Relaxed structures from a DFT study of these cases:
- an O vacancy near the interface of amorphous SiO2 on amorphous InGaZnO4
- an O vacancy with added 2 F near the interface of amorphous SiO2 on amorphous InGaZnO4

They can include metastable forms and reference structures, such as a clean host or a free molecule. Learned potentials proposed many of the starting structures, and made any amorphous part.

A periodic cell (F2Ga20In20O149Si35Zn20), relaxed in HSE06:
246
Lattice="11 0 0 0 11 0 0 0 26.3236" pbc="T T T"
O 6.863 4.562 0.016
O 4.752 10.331 0.001
Si 9.304 10.084 0.084
O 7.613 9.972 0.166
O 9.742 0.559 0.385
O 6.701 1.905 0.412
O 1.547 7.506 0.527
Zn 8.833 2.16 0.592
O 4.629 3.777 0.562
Zn 0.429 5.816 0.588
Ga 6.265 0.164 0.709
O 2.157 2.512 0.715
O 2.136 10.463 0.813
In 5.38 5.815 0.922
O 9.525 6.062 0.997
O 6.643 7.466 1.114
O 9.988 9.059 1.167
In 8.614 7.613 1.877
Ga 0.927 8.731 1.923
Zn 2.988 3.884 1.974
In 1.908 1.02 2.195
O 9.046 3.231 2.178
O 1.046 4.746 2.188
O 6.043 10.779 2.468
O 4.311 5.422 2.679
Zn 4.611 9.391 2.736
O 2.718 8.475 2.849
Ga 10.682 3.622 2.861
O 10.975 7.499 3.099
O 0.747 10.265 3.122
O 5.984 2.845 3.179
O 0.436 2.017 3.297
O 3.511 10.945 3.349
O 3.117 2.537 3.429
Zn 7.854 2.525 3.487
O 8.164 8.56 3.651
Ga 5.546 4.515 3.793
Zn 3.657 7.001 3.765
Zn 7.418 10.314 3.834
O 7.01 5.615 3.928
Zn 0.806 5.914 3.901
In 5.037 1.207 4.007
O 8.559 0.849 4.228
Ga 2.238 9.865 4.164
O 5.136 8.22 4.276
O 10.35 4.546 4.49
In 10.641 0.627 4.635
Zn 6.843 7.405 4.842
In 9.952 8.173 4.787
O 2.414 6.149 4.957
Ga 2.551 2.212 5.166
O 6.175 10.895 5.255
O 1.736 0.564 5.388
In 8.4 4.961 5.402
O 4.756 4.577 5.455
O 7.318 3.161 5.555
O 2.601 9.026 5.72
O 10.499 9.866 5.724
O 8.585 6.973 5.827
O 4.248 1.885 5.888
Zn 5.081 9.326 5.974
O 0.195 7.041 6.128
O 1.866 3.575 6.237
In 7.954 1.249 6.338
O 10.132 1.875 6.289
Zn 10.88 3.675 6.3
Ga 3.151 4.978 6.302
Ga 1.905 7.531 6.535
Ga 5.653 3.522 6.723
O 6.231 7.952 6.97
O 9.481 4.801 7.287
In 1.992 10.498 7.255
O 3.025 6.394 7.459
Ga 10.042 6.634 7.536
O 4.248 10.153 7.547
O 8.136 10.532 7.506
Ga 4.497 0.976 7.623
O 6.131 1.835 7.551
O 6.629 4.898 7.622
Zn 10.021 9.862 7.608
O 4.005 3.907 7.911
Ga 7.536 8.831 7.902
O 2.746 1.278 8.159
O 1.619 8.634 8.219
Zn 10.4 1.691 8.322
O 9.236 8.139 8.257
O 8.505 2.227 8.393
Zn 5.678 6.599 8.354
O 0.316 10.994 8.448
Ga 2.427 3.028 8.511
Ga 7.982 4.022 8.588
O 0.594 3.272 8.783
O 0.387 6.172 8.812
Ga 6.819 1.476 9.311
In 2.324 6.973 9.425
O 4.393 7.635 9.523
O 5.048 0.702 9.633
O 6.87 9.044 9.628
Ga 10.787 4.698 9.686
In 4.769 9.616 9.682
O 6.656 3.261 9.892
Zn 4.888 4.135 9.853
O 8.943 4.88 9.927
Zn 0.952 9.623 9.995
O 3.185 3.016 10.283
O 6.21 5.919 10.339
O 3.459 5.592 10.62
O 7.652 0.694 10.739
O 2.912 10.132 10.768
O 10.328 10.318 10.85
In 8.347 9.755 10.871
In 3.25 1.125 11.056
O 1.442 7.994 11.138
Ga 7.841 5.736 11.241
Ga 4.833 6.715 11.343
O 9.792 2.436 11.414
O 0.535 4.934 11.367
F 9.275 7.068 11.351
Zn 2.382 4.259 11.542
Ga 10.651 0.864 11.844
In 7.746 2.523 11.77
O 1.344 1.541 12.008
O 4.786 8.451 12.115
O 5.725 2.437 12.308
In 0.321 6.832 12.45
O 7.747 4.439 12.55
Zn 10.441 3.836 12.6
F 7.121 6.904 12.562
In 2.764 8.922 12.736
O 7.636 9.464 12.791
O 3.648 1.132 13.144
O 4.609 5.643 13.075
O 9.979 0.026 13.407
O 2.263 6.831 13.434
O 2.484 4.147 13.48
Si 5.178 1.534 13.56
O 10.349 8.344 13.588
Ga 5.793 9.183 13.573
O 5.978 0.113 13.666
O 10.191 5.522 13.653
Zn 8.469 7.928 13.695
Zn 7.953 0.142 13.811
O 1.372 10.016 13.788
In 6.092 4.236 13.876
Si 3.186 5.575 13.92
O 8.261 2.034 14.008
In 1.919 2.079 14.005
O 10.872 2.717 14.137
Si 10.826 9.812 14.116
O 4.096 9.232 14.533
O 5.272 2.565 14.773
O 6.748 8.144 14.83
Si 9.489 2.516 14.965
Si 9.742 5.427 15.205
O 6.317 5.476 15.419
O 9.066 3.993 15.519
O 3.442 5.616 15.511
O 8.67 6.641 15.461
Si 7.035 6.828 15.749
O 10.288 9.929 15.664
O 2.155 1.932 15.965
O 0.034 5.633 16.133
Si 4.107 9.677 16.102
O 9.785 1.496 16.18
O 5.37 10.666 16.288
O 7.899 10.789 16.493
O 2.779 10.443 16.596
Si 9.514 10.968 16.634
Si 3.598 5.099 17.038
O 4.432 3.738 17.084
O 4.382 8.432 17.078
Si 2.504 0.954 17.162
Si 6.513 0.195 17.27
O 6.749 7.216 17.286
O 6.339 1.79 17.463
O 2.09 4.904 17.623
Si 0.583 5.48 17.632
O 3.806 1.414 18.028
Si 4.975 2.525 17.973
O 4.404 6.107 18.021
Si 5.297 7.445 17.962
O 1.296 0.917 18.233
O 9.97 10.726 18.151
O 0.578 6.975 18.263
O 10.588 4.531 18.491
O 6.45 10.495 18.728
Si 10.936 0.689 19.032
O 10.09 2.048 19.26
O 5.342 3.093 19.449
O 5.695 8.065 19.412
O 2.586 8.116 19.596
Si 1.15 7.374 19.706
Si 10.333 3.554 19.752
Si 5.841 9.608 19.924
O 4.316 9.977 20.346
O 0.256 0.014 20.453
O 3.1 3.982 20.47
O 0.152 8.381 20.481
O 1.345 6.021 20.552
O 0.632 3.515 20.698
Si 4.681 3.844 20.695
O 9.09 4.069 20.673
O 5.228 5.36 20.88
Si 3.309 8.83 20.864
Si 1.754 4.572 21.103
Si 0.585 9.707 21.32
O 6.706 9.807 21.261
O 2.152 9.575 21.707
O 4.014 7.664 21.754
O 4.951 3.006 22.046
Si 4.981 6.413 22.078
Si 8.803 3.959 22.26
O 6.443 6.965 22.432
O 7.528 3.022 22.536
O 1.888 4.744 22.697
O 10.802 9.797 22.706
O 8.866 8.039 22.831
Si 6.742 10.373 22.791
O 6.061 0.834 22.91
Si 6.1 2.432 23.014
O 10.134 3.435 23.005
O 8.514 5.414 22.957
O 8.323 10.607 23.102
Si 7.832 6.872 23.203
O 4.34 5.576 23.335
Si 9.412 9.464 23.403
O 6.088 9.36 23.839
Si 2.893 5.075 23.9
O 5.775 2.906 24.53
Si 10.542 3.465 24.575
O 2.345 6.357 24.741
O 0.71 2.381 24.828
O 2.944 3.708 24.781
O 7.571 6.9 24.813
O 9.676 9.402 24.986
O 2.956 0.935 25.098
O 2.816 9.099 25.075
O 10.866 4.954 25.17
O 9.113 3.198 25.33
Si 2.223 2.38 25.422
In 6.183 8.451 25.624
In 8.683 5.279 25.657
Si 2.74 7.594 25.712
Si 3.149 10.497 25.877
Si 5.936 3.227 26.103
O 4.294 7.296 26.185

A periodic cell (F2Ga20In20O149Si35Zn20), relaxed in HSE06:
246
Lattice="11 0 0 0 11 0 0 0 26.3236" pbc="T T T"
O 6.857 4.579 0.03
O 4.734 10.354 0.018
Si 9.289 10.098 0.074
O 7.599 9.989 0.162
O 9.727 0.579 0.344
O 6.689 1.927 0.411
O 1.544 7.534 0.526
Zn 8.834 2.179 0.58
O 4.615 3.805 0.553
Zn 0.434 5.844 0.559
Ga 6.256 0.185 0.704
O 2.155 2.535 0.707
O 2.116 10.48 0.821
In 5.374 5.834 0.928
O 9.534 6.098 0.981
O 6.637 7.484 1.117
O 9.978 9.095 1.173
In 8.613 7.632 1.873
Ga 0.93 8.768 1.916
Zn 2.99 3.908 1.973
O 9.049 3.302 2.13
In 1.928 1.053 2.195
O 1.06 4.787 2.165
O 6.057 10.803 2.469
O 4.309 5.452 2.688
Zn 4.631 9.411 2.732
Ga 10.69 3.663 2.823
O 2.734 8.505 2.84
O 10.979 7.545 3.102
O 0.748 10.284 3.142
O 0.414 2.04 3.227
O 5.969 2.887 3.164
O 3.106 2.559 3.429
Zn 7.849 2.599 3.434
O 3.536 10.973 3.35
O 8.151 8.567 3.643
Ga 5.549 4.553 3.8
Zn 3.66 7.035 3.777
Zn 7.477 10.351 3.794
O 7.013 5.656 3.921
Zn 0.825 5.959 3.872
In 5.072 1.228 4.013
O 8.561 0.929 4.152
Ga 2.26 9.894 4.152
O 5.138 8.257 4.291
O 10.371 4.594 4.455
In 10.647 0.674 4.595
In 9.95 8.227 4.783
Zn 6.854 7.434 4.854
O 2.411 6.181 4.963
Ga 2.58 2.221 5.181
O 6.262 10.927 5.25
O 1.725 0.586 5.382
In 8.429 4.984 5.372
O 7.341 3.213 5.512
O 4.768 4.618 5.469
O 2.544 9.058 5.715
O 10.139 10.001 5.707
O 8.612 6.977 5.829
O 4.278 1.891 5.881
Zn 5.141 9.372 5.967
O 0.192 7.139 6.135
O 10.147 1.943 6.222
O 1.877 3.6 6.215
In 7.979 1.27 6.265
Zn 10.904 3.736 6.253
Ga 3.148 4.998 6.303
Ga 1.912 7.561 6.551
Ga 5.674 3.542 6.712
O 6.259 7.989 6.974
O 9.499 4.829 7.291
In 2.08 10.542 7.268
O 6.208 1.897 7.502
O 3.025 6.41 7.468
Ga 9.996 6.704 7.503
O 4.269 10.165 7.506
Zn 9.978 9.98 7.643
Ga 4.6 0.98 7.669
O 6.63 4.899 7.671
O 7.965 10.714 7.764
O 4.031 3.929 7.924
Ga 7.498 8.892 7.985
O 2.832 1.318 8.174
O 9.228 8.254 8.192
O 1.654 8.688 8.24
Zn 10.514 1.768 8.251
O 8.627 2.242 8.342
Zn 5.582 6.583 8.284
O 0.362 0.057 8.36
Ga 2.483 3.049 8.574
Ga 8.015 3.985 8.57
O 0.652 3.339 8.829
O 0.324 6.252 8.805
Ga 7.105 1.234 9.168
In 2.264 7.037 9.435
O 5.241 0.633 9.517
O 4.401 7.607 9.515
Ga 10.762 4.771 9.679
O 6.91 8.915 9.728
In 4.849 9.586 9.739
Zn 5.026 3.931 9.809
O 6.803 3.101 9.895
O 8.883 4.972 9.93
Zn 1.05 9.721 10.028
O 3.292 3.053 10.325
O 5.94 5.655 10.391
O 7.778 0.507 10.727
O 3.161 5.72 10.748
O 3.045 10.222 10.799
O 10.434 10.421 10.8
In 8.53 9.542 10.935
In 3.471 1.185 11.177
Ga 7.57 5.362 11.183
F 9.612 7.635 11.194
O 1.507 8.116 11.19
Ga 4.655 6.653 11.331
O 0.447 4.964 11.381
O 9.696 2.449 11.47
Zn 2.284 4.209 11.558
Ga 10.678 0.929 11.832
In 7.613 2.269 11.807
O 1.387 1.649 11.988
O 5.484 1.984 12.116
O 4.784 8.376 12.126
F 7.483 6.809 12.291
In 0.309 6.899 12.407
Zn 10.367 3.852 12.605
O 7.477 4.203 12.576
In 2.776 8.961 12.781
O 7.666 9.371 12.838
O 4.57 5.615 13.118
O 3.552 0.919 13.338
O 9.998 0.001 13.377
O 2.442 4.121 13.506
O 2.211 6.825 13.476
Si 5.109 1.338 13.574
O 10.069 5.56 13.612
Ga 5.805 9.076 13.572
Zn 8.53 7.837 13.711
O 10.395 8.322 13.702
Zn 7.979 0.021 13.847
O 1.385 10.054 13.837
O 5.981 10.976 13.755
Si 3.12 5.561 13.936
O 8.206 1.926 14.03
In 1.863 2.041 14.035
In 5.983 4.242 14.011
O 10.815 2.697 14.13
Si 10.841 9.822 14.147
O 4.098 9.139 14.566
O 5.295 2.477 14.673
O 6.727 7.924 14.724
Si 9.431 2.476 14.952
Si 9.721 5.391 15.191
O 9.003 3.968 15.464
O 3.437 5.59 15.521
O 6.344 5.368 15.592
O 8.68 6.603 15.558
O 10.283 9.968 15.686
Si 7.044 6.757 15.803
O 2.094 1.935 16.005
O 0.047 5.536 16.087
Si 4.069 9.634 16.118
O 9.733 1.508 16.21
O 5.34 10.609 16.322
O 7.871 10.757 16.5
O 2.749 10.431 16.579
Si 9.482 10.976 16.657
Si 3.592 5.069 17.044
O 4.408 3.692 17.057
O 4.309 8.404 17.124
Si 2.464 0.93 17.172
Si 6.487 0.161 17.281
O 6.721 7.28 17.288
O 6.301 1.758 17.46
O 2.087 4.887 17.637
Si 0.574 5.447 17.605
O 3.769 1.387 18.039
Si 4.941 2.493 17.977
O 4.424 6.061 18.025
Si 5.265 7.434 17.981
O 0.556 6.953 18.215
O 9.917 10.727 18.179
O 1.269 0.863 18.257
O 10.572 4.518 18.477
O 6.439 10.475 18.746
Si 10.901 0.677 19.052
O 10.073 2.047 19.266
O 5.306 3.081 19.444
O 5.667 8.045 19.434
O 2.558 8.101 19.567
Si 10.319 3.555 19.748
Si 1.117 7.366 19.663
Si 5.816 9.593 19.937
O 4.286 9.963 20.34
O 0.119 8.381 20.432
O 0.206 0.013 20.481
O 3.084 4 20.481
O 1.304 6.022 20.525
O 0.619 3.518 20.693
Si 4.664 3.839 20.696
O 9.075 4.077 20.664
Si 3.277 8.81 20.841
O 5.231 5.347 20.879
Si 1.729 4.587 21.099
Si 0.551 9.685 21.307
O 6.673 9.805 21.276
O 3.978 7.642 21.732
O 2.119 9.549 21.685
O 4.936 2.997 22.044
Si 4.961 6.407 22.067
Si 8.785 3.961 22.25
O 6.412 6.976 22.433
O 7.516 3.016 22.521
O 1.856 4.779 22.691
O 10.787 9.751 22.705
O 8.836 8.031 22.826
Si 6.725 10.376 22.802
O 6.051 0.839 22.932
O 8.481 5.412 22.948
Si 6.089 2.438 23.016
O 10.122 3.446 22.993
O 8.31 10.601 23.1
Si 7.801 6.867 23.2
O 4.319 5.574 23.325
Si 9.391 9.449 23.403
O 6.067 9.368 23.85
Si 2.87 5.089 23.893
O 5.772 2.933 24.527
Si 10.527 3.48 24.562
O 2.336 6.37 24.747
O 0.693 2.395 24.825
O 2.925 3.717 24.764
O 7.547 6.898 24.811
O 9.652 9.387 24.986
O 2.937 0.946 25.099
O 2.808 9.117 25.077
O 10.855 4.969 25.157
O 9.095 3.217 25.312
Si 2.207 2.394 25.416
In 6.176 8.459 25.629
In 8.675 5.291 25.662
Si 2.737 7.612 25.712
Si 3.134 10.513 25.883
Si 5.926 3.249 26.102
O 4.289 7.312 26.183
